Relaxed structures: amorphous SiO2/HfO2 with an oxide layer of 75% Nd and 25% V

Each slab has the added oxide between SiO2 below and HfO2 above. Learned potentials melted, quenched and relaxed it. DFT then relaxed only its middle, for up to 12 steps.

A slab (Hf24Nd6O110Si24V2), relaxed in r2SCAN:
166
Lattice="10.5 0 0 0 10.5 0 0 0 30" pbc="T T F"
O 3.78 10.468 5.412
O 1.109 0.936 5.49
O 9.047 0.356 5.701
O 6.567 9.819 5.67
O 8.426 7.992 5.829
Si 2.573 0.771 6.171
Si 8.095 9.594 6.202
Si 10.237 1.318 6.325
O 10.096 2.97 6.335
O 6.473 6.124 6.327
Si 5.128 10.182 6.336
O 3.135 2.263 6.51
O 8.878 5.301 6.574
Si 7.968 6.648 6.684
O 5.051 3.951 6.855
O 5.435 1.147 7.018
O 4.681 8.892 7.221
Si 4.541 2.48 7.306
Si 9.962 4.317 7.298
Si 5.628 5.337 7.478
O 0.673 5.413 7.577
O 2.347 10.496 7.607
O 8.275 9.634 7.815
O 10.433 0.871 7.88
O 2.32 7.533 7.996
O 4.578 6.407 8.086
Si 3.906 7.888 8.234
O 7.896 7.128 8.254
Si 0.96 6.769 8.471
O 10.276 7.886 8.459
Si 1.273 0.52 8.711
O 9.624 3.639 8.744
O 6.603 4.826 8.677
Si 8.754 8.41 8.767
O 4.354 2.448 8.912
O 1.851 1.851 9.43
O 2.784 4.359 9.693
O 4.118 8.578 9.686
O 1 9.887 9.84
Si 3.116 2.764 9.874
O 7.791 2.091 10.013
O 1.122 6.329 10.041
Si 8.947 3.202 10.127
Si 6.725 4.816 10.307
O 8.419 8.808 10.278
O 8.293 4.573 10.711
Si 2.345 5.527 10.71
O 5.869 3.593 10.929
O 5.514 0.813 10.961
O 6.308 6.237 10.96
Si 6.461 2.017 11.06
O 10.117 2.634 11.13
O 3.494 6.563 11.159
Si 3.842 8.156 11.203
Si 1.07 9.544 11.422
O 3.248 2.595 11.487
O 2.513 8.9 11.809
Si 8.717 8.816 11.856
O 10.347 8.591 11.952
O 0.86 0.455 12.174
O 2.046 4.878 12.172
O 5.089 8.162 12.255
Si 0.142 1.857 12.411
Si 6.291 7.003 12.383
O 7.235 2.13 12.559
O 7.753 7.734 12.607
O 8.383 10.218 12.578
Si 2.645 3.45 12.694
O 1.262 2.733 13.209
Si 8.065 1.076 13.401
O 9.581 1.742 13.653
O 5.911 6.089 13.651
O 3.494 1.21 14.043
O 3.518 3.752 14.003
Nd 3.516 6.243 14.444
O 7.484 0.793 14.871
O 1.16 5.342 14.941
V 4.233 2.155 15.102
O 8.992 5.47 15.233
O 5.763 3.203 15.252
Nd 0.953 2.415 15.52
O 2.556 7.872 15.746
Nd 6.683 5.564 15.876
O 5.194 7.399 15.877
O 0.961 0.291 15.983
V 10.441 5.586 16.021
O 5.083 0.824 16.089
Nd 6.464 9.241 16.066
O 3.737 5.181 16.412
Hf 6.827 2.022 16.492
O 3.129 2.505 16.46
O 10.363 7.391 16.46
Hf 1.164 8.958 16.529
O 10.431 3.929 16.819
O 7.746 7.517 16.859
O 7.825 3.613 17.14
O 7.713 0.438 17.399
Nd 3.884 7.263 17.838
Hf 3.876 4.002 17.971
O 2.39 9.146 18.095
Nd 3.696 0.616 18.242
O 5.442 2.387 18.184
O 5.508 5.356 18.219
O 5.296 9.272 18.186
O 10.49 5.789 18.317
Hf 9.124 7.443 18.263
O 10.357 9.234 18.314
O 9.972 2.024 18.645
Hf 9.22 4.04 18.585
Hf 8.967 0.198 18.915
O 2.548 2.662 18.93
O 2.759 5.329 18.915
O 8.134 5.864 19.093
O 8.024 8.808 19.325
O 7.656 3.596 19.931
O 2.222 0.373 20.049
Hf 1.028 2.03 20.011
Hf 6.394 5.472 19.981
Hf 1.195 5.89 20.012
Hf 1.252 9.122 19.971
Hf 6.22 9.284 19.976
Hf 6.239 2.212 20.068
O 2.394 7.523 20.141
O 7.485 0.616 20.156
O 5.503 7.364 20.334
O 4.98 0.462 20.403
O 0.11 3.979 20.358
O 10.321 7.455 20.404
O 10.28 0.308 20.533
O 5.063 3.91 20.492
O 1.004 2.167 22.122
O 6.257 2.168 22.128
O 1.007 5.663 22.121
O 6.256 5.669 22.129
O 1.006 9.165 22.122
O 6.26 9.165 22.127
O 3.731 2.17 22.325
O 8.977 2.169 22.316
O 3.73 5.671 22.323
O 8.979 5.671 22.316
O 3.729 9.172 22.324
O 8.981 9.168 22.317
Hf 4.845 0.42 22.616
Hf 10.094 0.42 22.604
Hf 4.846 3.922 22.613
Hf 10.094 3.919 22.602
Hf 4.843 7.422 22.615
Hf 10.095 7.419 22.603
Hf 2.258 2.169 23.709
Hf 7.511 2.167 23.71
Hf 2.257 5.667 23.709
Hf 7.513 5.67 23.71
Hf 2.256 9.168 23.71
Hf 7.513 9.166 23.71
O 0.965 0.419 24.078
O 3.405 0.42 24.14
O 6.219 0.418 24.085
O 8.66 0.418 24.132
O 0.964 3.92 24.077
O 3.406 3.92 24.137
O 6.218 3.922 24.085
O 8.659 3.919 24.129
O 0.964 7.419 24.078
O 3.403 7.42 24.138
O 6.217 7.424 24.085
O 8.661 7.418 24.133

A slab (Hf24Nd6O110Si24V2), relaxed in r2SCAN:
166
Lattice="10.5 0 0 0 10.5 0 0 0 30" pbc="T T F"
O 2.121 7.28 5.446
O 0.8 4.905 5.462
O 0.813 2.128 5.807
O 10.127 7.461 5.817
O 3.674 9.359 5.751
O 4.831 1.484 5.855
O 3.021 3.514 5.923
Si 0.868 6.426 6.029
O 6.137 9.443 6.086
Si 1.425 3.586 6.21
O 0.05 10.174 6.22
Si 4.831 10.38 6.329
Si 3.241 7.932 6.418
Si 4.372 2.923 6.611
O 5.405 4.219 6.596
O 4.287 6.705 6.602
O 6.742 6.724 6.838
Si 9.913 8.779 6.77
Si 0.687 0.964 6.957
O 8.355 8.876 7
Si 6.857 8.357 7.082
Si 5.452 5.758 7.209
O 1.055 6.288 7.648
O 2.126 0.716 7.7
O 1.073 3.748 7.785
O 2.691 8.242 7.935
O 4.603 10.493 7.922
O 10.264 1.556 8.181
O 4.023 2.496 8.154
O 0.096 8.623 8.233
Si 1.317 7.613 8.538
Si 3.498 0.993 8.552
O 6.269 8.581 8.568
O 5.309 5.519 8.816
Si 0.381 2.865 8.94
O 9.496 3.499 9.563
O 8.313 9.96 9.803
Si 6.769 9.248 9.935
O 3.359 1.07 10.145
O 1.504 2.841 10.124
O 1.438 7.282 10.114
O 6.884 4.04 10.216
Si 5.391 4.69 10.21
O 4.221 3.576 10.475
Si 8.312 3.424 10.668
O 5.844 10.309 10.655
Si 2.966 2.566 10.805
O 7.091 7.965 10.88
O 7.946 1.89 11.144
V 8.736 0.314 11.258
O 10.32 0.584 11.507
O 5.219 5.724 11.459
Si 1.859 6.958 11.638
O 2.575 5.485 11.883
O 8.88 4.159 11.981
O 3.284 7.707 12.119
O 2.961 2.204 12.358
Si 4 6.204 12.412
Si 7.189 8.35 12.444
O 8.074 9.787 12.519
Nd 4.98 0.664 12.567
O 0.638 7.218 12.656
O 8.085 7.169 13.065
O 5.743 8.587 13.062
Si 8.844 3.784 13.551
Nd 1.216 1.114 13.697
O 3.279 10.344 13.757
O 0.636 9.523 13.866
O 4.405 6.11 13.967
O 9.846 2.628 14.07
Si 0.676 7.984 14.127
O 7.385 3.436 14.153
O 9.294 5.158 14.336
Si 8.607 6.617 14.471
O 2.284 4.12 14.61
O 5.893 0.064 14.653
Nd 4.248 8.671 14.718
O 2 7.287 14.87
O 9.837 7.544 15.025
O 5.096 2.469 15.412
Nd 5.861 4.657 15.363
V 2.298 5.514 15.486
O 7.345 6.619 15.472
Si 5.717 1.027 15.914
O 1.062 1.522 16.232
Nd 8.987 2.794 16.374
O 1.038 5.218 16.541
O 3.711 5.218 16.499
Nd 3.079 2.685 16.602
O 0.415 9.324 16.591
O 4.453 0.458 16.817
O 7.077 1.137 16.822
O 7.59 4.573 16.972
O 8.086 8.619 17.01
Si 9.709 8.458 17.158
Hf 7.636 6.429 17.586
O 9.805 6.924 17.814
Hf 0.806 0.372 17.949
O 9.405 1.274 18.057
O 5.706 6.654 18.065
O 5.261 3.703 18.219
O 9.78 3.902 18.341
O 2.568 1.379 18.394
O 2.412 3.981 18.519
O 2.429 6.545 18.532
O 2.411 9.382 18.54
Hf 7.786 10.422 18.495
O 9.677 9.383 18.642
O 5.913 9.51 18.596
Hf 0.755 5.293 18.703
Hf 4.128 5.381 18.746
Hf 4.085 10.492 18.828
O 7.769 6.927 19.62
O 7.466 1.558 19.652
O 0.628 1.528 19.897
Hf 9.387 2.694 19.894
Hf 5.954 2.944 19.967
Hf 2.374 7.963 20.027
Hf 5.955 7.959 19.975
O 4.384 1.556 20.053
Hf 2.371 2.632 20.054
Hf 9.53 7.991 20.142
O 0.548 6.678 20.17
O 4.3 6.808 20.212
O 7.748 9.336 20.435
O 0.723 4.027 20.462
O 7.706 3.953 20.475
O 4.174 4.138 20.49
O 4.161 9.265 20.486
O 0.735 9.159 20.592
O 2.454 2.866 22.126
O 5.951 2.868 22.128
O 9.452 2.862 22.13
O 2.453 8.114 22.142
O 5.951 8.115 22.142
O 9.452 8.111 22.14
O 2.453 0.14 22.329
O 5.956 0.14 22.331
O 9.453 0.135 22.334
O 2.452 5.392 22.326
O 5.958 5.392 22.331
O 9.455 5.39 22.327
Hf 0.703 4.278 22.611
Hf 4.204 4.28 22.611
Hf 7.705 4.278 22.615
Hf 0.705 9.526 22.625
Hf 4.203 9.527 22.625
Hf 7.702 9.525 22.627
Hf 2.454 1.617 23.711
Hf 5.954 1.616 23.712
Hf 9.454 1.611 23.713
Hf 2.454 6.859 23.721
Hf 5.955 6.861 23.723
Hf 9.455 6.858 23.721
O 0.704 0.468 24.143
O 4.204 0.469 24.142
O 7.704 0.467 24.147
O 0.706 2.906 24.082
O 4.2 2.908 24.082
O 7.7 2.905 24.084
O 0.703 5.712 24.142
O 4.204 5.713 24.141
O 7.709 5.712 24.145
O 0.704 8.153 24.097
O 4.202 8.153 24.097
O 7.699 8.152 24.098

A slab (Hf24Nd6O110Si24V2), relaxed in r2SCAN:
166
Lattice="10.5 0 0 0 10.5 0 0 0 30" pbc="T T F"
O 8.537 1.519 5.446
O 7.318 6.586 5.548
O 7.627 9.33 5.482
O 8.149 4.062 5.721
O 9.685 7.836 5.678
O 0.241 3.421 5.789
O 1.026 5.926 5.952
Si 9.214 2.897 6.105
O 5.529 4.662 6.093
Si 8.112 7.9 6.112
Si 7.677 0.293 6.177
O 2.837 4.144 6.34
Si 7.079 5.138 6.282
Si 0.442 7.311 6.531
O 6.146 0.677 6.61
Si 1.261 4.443 6.59
O 1.574 8.473 6.797
Si 4.309 4.074 7.018
O 4.557 2.524 7.331
O 8.451 0.153 7.594
O 9.367 2.627 7.703
O 7.882 7.853 7.733
Si 5.653 1.527 7.929
O 7.405 5.312 7.874
O 10.353 6.924 7.982
O 3.285 7.091 8.094
O 0.984 4.418 8.209
Si 2.449 8.462 8.18
Si 8.473 1.536 8.463
O 7.002 2.208 8.533
O 4.376 4.827 8.453
O 3.362 9.729 8.528
Si 7.291 6.694 8.722
O 5.745 7.101 8.871
Si 4.351 6.326 9.029
O 5.069 0.813 9.248
O 1.479 8.362 9.437
Si 0.283 7.291 9.577
Si 3.723 0.14 9.808
Si 0.889 4.374 9.809
O 9.07 1.076 9.869
O 8.02 6.593 10.133
O 2.551 1.143 10.306
O 10.032 3.656 10.347
O 0.761 5.921 10.269
O 2.191 3.707 10.483
O 3.805 6.266 10.544
O 10.042 8.092 10.812
O 4.126 9.728 11.117
Si 2.784 2.44 11.329
Si 8.697 0.728 11.401
O 7.742 4.418 11.512
O 7.251 0.133 11.642
Si 7.532 6.012 11.569
O 4.335 2.399 11.685
Si 9.156 3.646 11.708
O 6.016 6.43 11.841
Si 4.423 6.331 12.022
O 9.931 10.385 12.032
Si 0.142 8.949 12.067
O 8.745 2.167 12.179
O 1.746 9.146 12.178
Si 3.334 9.148 12.434
O 1.932 2.414 12.734
O 8.462 6.538 12.735
O 3.817 7.627 12.767
Nd 5.64 1.03 12.857
O 10.041 4.28 12.914
O 4.084 5.051 12.973
O 10.262 8.218 13.493
O 3.897 10.012 13.674
Si 8.821 7.567 13.889
O 7.665 8.732 13.867
Hf 0.686 3.208 14.027
O 5.919 3.051 14.207
V 5.099 4.536 14.347
O 9.98 1.759 14.637
O 6.082 5.839 14.743
O 6.391 0.236 15.207
Si 7.336 9.421 15.303
O 8.915 6.912 15.37
O 4.188 4.235 15.744
O 0.96 4.262 15.663
Nd 4.325 9.268 15.922
O 8.86 9.734 15.868
V 9.678 0.802 16.038
O 6.535 8.317 16.178
O 3.74 0.831 16.497
O 0.721 0.458 16.638
O 7.342 4.246 16.576
Hf 7.094 6.23 16.596
Nd 5.708 2.412 16.709
O 8.706 1.744 16.966
Nd 0.125 7.811 16.968
O 2.794 7.8 16.992
Nd 9.534 4.033 17.318
Nd 2.614 4.844 17.447
Hf 2.281 1.23 17.819
O 8.719 6.29 17.901
O 0.974 2.853 18.043
O 3.687 2.868 18.032
O 5.752 6.217 18.02
O 0.765 5.999 18.416
O 9.943 9.045 18.549
O 5.006 9.47 18.455
O 2.062 9.869 18.664
Hf 3.397 8.279 18.93
O 6 2.662 18.989
O 9.113 2.937 19.34
O 3.438 6.222 19.261
O 2.312 1.575 19.855
Hf 8.713 6.443 19.929
Hf 4.035 2.678 20.023
Hf 5.61 6.149 20.01
O 7.217 7.74 20.027
Hf 0.583 2.764 20.111
Hf 0.553 9.529 20.084
Hf 6.151 9.709 20.143
O 7.481 0.651 20.195
O 2.254 4.1 20.163
O 7.387 4.971 20.191
Hf 7.429 2.633 20.3
Hf 1.543 6.007 20.325
O 1.996 8.03 20.364
O 4.777 8.008 20.637
O 4.817 0.876 20.694
O 10.36 0.891 20.676
O 4.827 4.408 20.734
O 10.257 4.763 20.669
O 10.058 7.743 20.756
O 0.895 2.681 22.323
O 6.143 2.686 22.302
O 0.894 6.186 22.326
O 6.141 6.19 22.305
O 0.895 9.688 22.324
O 6.14 9.697 22.301
O 3.614 2.688 22.506
O 8.868 2.683 22.51
O 3.611 6.19 22.503
O 8.868 6.186 22.513
O 3.611 9.689 22.504
O 8.867 9.685 22.508
Hf 4.731 0.939 22.785
Hf 9.986 0.934 22.805
Hf 4.729 4.439 22.786
Hf 9.983 4.434 22.808
Hf 4.728 7.941 22.784
Hf 9.984 7.937 22.807
Hf 2.15 2.685 23.905
Hf 7.391 2.684 23.891
Hf 2.15 6.187 23.905
Hf 7.391 6.187 23.892
Hf 2.15 9.687 23.906
Hf 7.391 9.688 23.89
O 0.855 0.939 24.282
O 3.299 0.936 24.322
O 6.098 0.943 24.262
O 8.541 0.933 24.324
O 0.853 4.436 24.282
O 3.297 4.439 24.32
O 6.098 4.441 24.259
O 8.537 4.434 24.323
O 0.854 7.938 24.282
O 3.298 7.937 24.321
O 6.098 7.946 24.255
O 8.538 7.938 24.325

A slab (Hf24Nd6O110Si24V2), relaxed in r2SCAN:
166
Lattice="10.5 0 0 0 10.5 0 0 0 30" pbc="T T F"
O 0.289 7.352 5.46
O 8.168 8.371 5.459
O 7.539 0.433 5.619
O 5.524 9.154 5.59
O 8.546 5.795 5.668
O 2.95 8.216 5.665
O 7.878 3.098 5.994
Si 9.219 7.242 5.993
Si 7.068 9.426 6.06
O 3.415 0.221 6.321
Si 4.06 9.236 6.319
O 9.895 1.526 6.387
O 10.325 4.081 6.365
Si 1.636 7.568 6.386
Si 8.265 1.59 6.495
O 1.94 2.366 6.514
Si 8.732 4.411 6.487
Si 0.412 2.685 6.93
O 2.099 6.208 7.159
Si 2.875 1.327 7.364
O 9.375 7.399 7.61
O 1.203 8.597 7.576
O 7.112 9.356 7.692
O 4.313 8.902 7.871
O 4.19 2.051 8.01
O 8.316 4.594 8.03
O 7.849 1.303 8.074
O 9.588 9.929 8.324
Si 10.303 8.498 8.374
O 1.874 0.763 8.554
O 0.317 2.795 8.559
O 5.764 4.244 8.559
O 3.12 4.274 8.584
Si 2.657 5.803 8.634
Si 8.041 10.284 8.66
Si 4.426 3.384 8.913
O 3.954 6.67 9.09
Si 7.226 4.518 9.19
Si 4.477 8.165 9.273
Si 1 1.742 9.578
O 1.5 5.949 9.756
O 5.993 8.099 9.797
O 0.11 8.139 9.925
O 7.446 5.915 9.973
O 7.689 10.027 10.202
O 7.443 3.373 10.311
O 3.65 8.997 10.382
O 4.535 2.955 10.475
O 10.347 1.264 10.642
O 2.077 2.402 10.564
Si 0.678 6.876 10.798
Si 6.832 8.856 10.949
O 9.829 6.108 11.294
Si 3.438 2.213 11.396
Si 8.221 6.255 11.352
O 3.763 0.689 11.739
O 7.777 7.777 11.719
Si 4.156 9.632 11.791
Si 7.364 3.526 11.916
O 5.777 9.547 11.948
O 1.544 7.228 12.11
Si 9.859 1.58 12.168
O 8.695 2.707 12.408
O 7.737 5.094 12.405
O 6.075 3.15 12.72
O 3.924 6.065 12.733
O 9.263 0.204 12.753
O 3.114 2.886 12.852
O 3.481 8.788 12.966
O 0.499 2.335 13.089
Si 2.897 7.238 13.096
Si 1.911 2.41 13.898
Nd 4.691 4.404 14.125
O 2.156 0.835 14.293
V 8.969 10.259 14.483
O 2.459 7.166 14.659
Nd 8.689 3.81 14.862
O 10.321 9.421 14.914
O 7.537 9.461 14.954
O 2.094 3.471 15.085
O 8.766 1.285 15.247
O 8.912 6.028 15.293
O 6.583 3.405 15.51
O 5.096 6.177 15.532
O 4.42 0.766 15.771
V 2.814 0.299 15.856
Nd 0.273 7.239 15.867
Nd 6.652 1.256 16.31
Nd 7.137 7.354 16.284
Hf 3.665 7.119 16.501
O 2.392 9.172 16.522
O 9.683 3.42 16.903
O 1.99 6.062 16.935
O 5.114 8.534 16.947
O 2.02 1.234 16.963
O 9.166 8.284 17.073
Nd 1.643 3.825 17.401
O 4.335 5.806 18.181
O 7.001 2.781 18.256
O 3.809 3.08 18.255
O 7.197 5.429 18.314
O 7.14 0.115 18.351
O 0.017 0.153 18.464
Hf 8.772 4.098 18.526
O 10.427 5.288 18.451
Hf 1.897 9.692 18.529
O 3.805 0.217 18.587
O 7.107 8.138 18.579
Hf 5.453 4.091 18.712
Hf 8.975 9.19 18.793
O 3.303 8.208 18.918
Hf 5.314 9.215 18.879
O 0.605 8.194 18.999
O 1.647 2.589 19.617
O 9.007 2.584 19.843
Hf 7.115 1.412 19.948
Hf 3.557 1.71 19.871
Hf 0.113 1.383 20.049
Hf 0.096 6.508 19.983
Hf 3.768 6.565 19.965
Hf 7.176 6.694 20.013
O 5.385 2.62 20.196
O 8.925 7.773 20.226
O 5.398 7.786 20.321
O 1.902 0.121 20.418
O 5.437 5.249 20.437
O 8.821 5.272 20.445
O 1.955 5.693 20.414
O 5.569 0.065 20.474
O 8.833 0.097 20.481
O 0.163 1.262 22.115
O 3.664 1.267 22.116
O 7.16 1.264 22.115
O 0.165 6.513 22.113
O 3.656 6.515 22.111
O 7.163 6.513 22.113
O 0.163 3.984 22.302
O 3.661 3.989 22.306
O 7.163 3.987 22.306
O 0.163 9.237 22.304
O 3.663 9.241 22.307
O 7.162 9.237 22.305
Hf 1.911 5.107 22.595
Hf 5.412 5.105 22.594
Hf 8.914 5.104 22.595
Hf 1.913 10.357 22.598
Hf 5.413 10.358 22.599
Hf 8.913 10.355 22.597
Hf 0.162 2.52 23.697
Hf 3.662 2.522 23.699
Hf 7.162 2.52 23.698
Hf 0.163 7.769 23.696
Hf 3.661 7.769 23.695
Hf 7.162 7.77 23.695
O 1.913 1.229 24.07
O 5.413 1.23 24.071
O 8.912 1.228 24.067
O 1.91 3.671 24.124
O 5.412 3.671 24.124
O 8.914 3.671 24.125
O 1.912 6.478 24.069
O 5.408 6.48 24.062
O 8.914 6.478 24.065
O 1.911 8.92 24.125
O 5.413 8.92 24.124
O 8.911 8.919 24.124

A slab (Hf24Nd6O110Si24V2), relaxed in r2SCAN:
166
Lattice="10.5 0 0 0 10.5 0 0 0 30" pbc="T T F"
O 8.62 4.161 5.409
O 5.714 4.137 5.601
O 0.747 5.16 5.566
O 2.702 7.331 5.694
O 5.277 7.773 5.88
O 3.892 2.138 6.028
O 7.341 6.293 6.018
Si 7.195 4.681 6.079
Si 10.064 4.243 6.228
O 3.81 9.864 6.206
O 3.202 4.806 6.317
Si 2.022 5.938 6.283
Si 3.845 8.242 6.448
Si 4.367 3.67 6.451
O 0.061 2.708 6.577
Si 6.628 7.547 6.734
O 7.486 8.92 6.666
O 9.301 0.423 6.847
Si 3.911 0.792 6.986
Si 8.727 9.537 7.498
O 7.202 4.192 7.617
O 9.757 8.275 7.58
Si 9.943 1.676 7.701
O 9.688 4.899 7.679
O 1.394 6.51 7.666
O 2.667 0.768 7.997
O 5.21 1.019 7.982
O 4.679 3.568 8.04
O 3.847 7.892 8.052
O 6.277 7.185 8.301
Si 0.535 7.675 8.386
Si 8.517 4.153 8.536
O 1.433 8.998 8.63
O 8.979 2.593 8.653
O 0.371 0.977 8.833
O 8.257 10.079 8.948
Si 1.675 0.043 9.034
Si 5.148 2.332 8.969
Si 4.896 7.31 9.159
O 6.513 2.491 9.766
O 0.015 7.052 9.771
O 3.9 2.229 10.037
O 8.413 4.711 10.034
O 5.602 8.64 9.967
O 4.285 6.203 10.126
Si 7.171 9.163 10.147
O 2.199 0.213 10.534
O 8.108 7.885 10.481
Nd 8.213 1.635 10.901
Si 9.62 7.581 11.034
Si 3.122 1.399 11.162
O 7.18 10.303 11.249
O 10.189 3.598 11.567
Si 9.016 4.742 11.55
Si 4.396 5.955 11.74
O 10.31 8.807 11.746
O 5.288 4.623 11.892
O 2.11 2.388 11.984
O 9.459 6.214 11.97
O 4.212 0.62 12.058
O 7.826 4.113 12.497
O 4.913 7.34 12.458
Si 0.637 2.703 12.634
O 2.978 5.98 12.613
O 6.216 2.192 12.744
O 10.261 1.355 12.859
Si 6.259 3.828 12.925
Si 5.261 0.918 13.233
O 2.534 8.709 13.229
Si 3.502 7.478 13.352
Nd 0.52 9.66 13.691
O 6.239 10.221 13.678
O 0.781 3.571 13.994
O 8.765 8.75 13.992
O 5.808 4.229 14.399
O 4.35 1.334 14.483
V 7.65 9.752 14.675
O 3.826 7.011 14.86
O 1.632 1.09 15.142
Nd 2.161 5.08 15.247
O 8.499 0.592 15.272
Si 3.179 1.266 15.639
O 1.245 7.283 15.586
Nd 10.272 2.32 15.836
O 6.933 8.994 16.059
O 3.433 2.796 16.204
Hf 5.424 3.578 16.275
Nd 5.382 7.203 16.445
O 6.79 2.308 16.532
O 10.443 9.528 16.48
O 3.544 0.027 16.62
O 0.427 4.414 16.681
O 3.872 5.24 16.876
O 6.521 5.251 16.94
V 0.576 8.033 16.924
Nd 7.276 0.372 17.631
O 10.052 6.916 17.673
O 9.443 1.518 18.044
O 4.914 8.551 18.271
O 1.582 8.719 18.355
O 1.815 0.847 18.546
O 5.281 3.503 18.526
O 5.233 0.773 18.577
O 1.829 3.572 18.641
Hf 3.577 10.232 18.607
O 8.789 4.187 18.704
Hf 0.222 4.973 18.675
O 8.834 9.344 18.665
Hf 3.531 4.709 18.785
Hf 0.035 10.443 18.801
Hf 6.889 4.933 18.875
O 2.091 6.105 19.03
O 7.307 6.821 19.299
O 4.989 5.931 19.574
O 7.283 1.365 19.891
Hf 8.894 2.529 20.02
Hf 8.785 7.952 20.047
Hf 5.365 2.134 20.092
Hf 1.85 2.237 20.142
O 10.328 6.549 20.135
Hf 5.421 7.81 20.058
Hf 1.589 7.659 20.152
O 3.56 1.067 20.331
O 10.49 1.225 20.368
O 3.493 8.712 20.444
O 0.126 3.782 20.516
O 0.127 9.085 20.539
O 3.57 3.631 20.578
O 7.003 3.772 20.584
O 7.011 8.931 20.642
O 1.798 2.547 22.215
O 8.804 2.546 22.214
O 5.296 2.552 22.212
O 1.801 7.796 22.222
O 5.3 7.8 22.22
O 8.809 7.795 22.223
O 1.799 5.074 22.415
O 5.301 5.078 22.407
O 8.801 5.075 22.412
O 1.796 10.324 22.418
O 5.298 10.326 22.412
O 8.801 10.322 22.416
Hf 0.05 3.962 22.7
Hf 3.55 3.964 22.696
Hf 7.049 3.965 22.695
Hf 0.05 9.21 22.709
Hf 3.547 9.212 22.705
Hf 7.048 9.213 22.704
Hf 1.797 1.301 23.802
Hf 5.297 1.302 23.796
Hf 8.799 1.299 23.8
Hf 1.8 6.547 23.807
Hf 5.302 6.548 23.802
Hf 8.803 6.546 23.806
O 0.047 0.153 24.23
O 3.548 0.156 24.227
O 7.046 0.155 24.225
O 0.048 2.595 24.176
O 3.547 2.596 24.171
O 7.046 2.595 24.166
O 0.049 5.4 24.228
O 3.554 5.401 24.224
O 7.05 5.402 24.223
O 0.053 7.842 24.185
O 3.549 7.844 24.178
O 7.051 7.844 24.176
